Relaxed surfaces of BaInBi (P3m1)

Miller indices refer to the conventional cell with roughly a = 5.0 Å, c = 5.4 Å. A slab's termination, or an adsorbate's site, needn't be the most stable one. Unless it was free, the lattice is the bulk crystal's, which may come from another functional.

A (01-11) slab (5 Ba, 5 Bi and 5 In atoms), relaxed in r2SCAN+rVV10 with the first 3 atoms held:
15
Lattice="4.8807 0 0 -2.4404 6.8588 0 0 0 29.4778" pbc="T T F"
In 0 0.818 14.558
Ba 0 5.217 14.694
Bi 2.44 2.641 14.92
In 2.44 2.39 7.693
Ba 2.44 6.676 8.074
Bi 0 4.091 8.233
In 0 5.057 11.186
Ba 2.44 2.583 11.388
Bi 0 0.006 11.552
In 2.44 3.489 17.859
Ba 0 0.993 18.093
Bi 0 5.268 18.253
Ba 2.44 3.749 21.308
In 0 6.313 21.443
Bi 0 1.17 21.616

A (11-20) slab (6 Ba, 6 Bi and 6 In atoms), relaxed in r2SCAN+rVV10:
18
Lattice="5.4016 0 0 0 8.4537 0 0 0 28.0018" pbc="T T F"
In 2.182 1.392 7.603
Bi 2.942 6.996 7.899
Ba 0.087 4.509 7.988
Ba 5.318 8.418 10.245
Bi 3.13 2.788 10.255
In 2.118 5.699 10.449
Ba 0.038 4.145 12.715
In 2.067 1.324 12.752
Bi 3.349 7.008 12.842
Bi 3.349 2.781 15.159
In 2.067 5.551 15.249
Ba 0.038 8.372 15.287
In 2.118 1.472 17.552
Bi 3.13 7.015 17.747
Ba 5.318 4.191 17.757
Ba 0.087 0.282 20.014
Bi 2.942 2.769 20.103
In 2.182 5.619 20.399

A (11-22) slab (9 Ba, 9 Bi and 9 In atoms), relaxed in r2SCAN+rVV10 with the first 11 atoms held:
27
Lattice="7.28 0 0 0 8.4537 0 0 0 31.0981" pbc="T T F"
Bi 6.414 2.818 12.334
In 3.878 1.409 13.332
Ba 0.742 0 13.788
Bi 4.778 7.045 14.145
In 2.242 5.636 15.143
Ba 6.386 4.227 15.598
Bi 3.141 2.818 15.955
In 0.606 1.409 16.953
Ba 4.75 0 17.409
Bi 1.505 7.045 17.766
In 6.25 5.636 18.764
Bi 2.589 2.906 8.58
Ba 6.346 4.298 8.585
In 3.071 5.778 8.708
In 0.195 1.278 9.461
Ba 4.232 0.244 10.166
Bi 0.857 6.99 10.503
In 5.517 5.672 11.571
Ba 2.407 4.163 12.043
Ba 3.122 4.209 19.181
Bi 7.127 2.812 19.524
In 4.613 1.412 20.551
Ba 1.477 0.049 21.058
Bi 5.478 7.036 21.393
In 3.012 5.625 22.495
Ba 6.903 4.138 22.692
Bi 3.547 2.804 22.974

A (10-11) slab (5 Ba, 5 Bi and 5 In atoms), relaxed in r2SCAN+rVV10 with the first 6 atoms held:
15
Lattice="4.8807 0 0 2.4404 6.8588 0 0 0 30.9718" pbc="T T F"
Ba 2.44 1.656 12.202
Bi 4.881 5.071 13.085
In 4.881 2.38 14.558
Ba 2.44 5.91 15.531
Bi 2.44 2.466 16.414
In 4.881 6.634 17.886
In 2.44 2.705 8.587
Ba 4.881 5.207 8.868
Bi 4.881 1.015 9.454
In 2.44 5.134 11.284
Ba 4.881 3.291 18.898
Bi 2.44 6.653 19.707
In 2.44 3.993 21.244
Ba 2.44 0.593 22.167
Bi 4.881 3.803 22.945
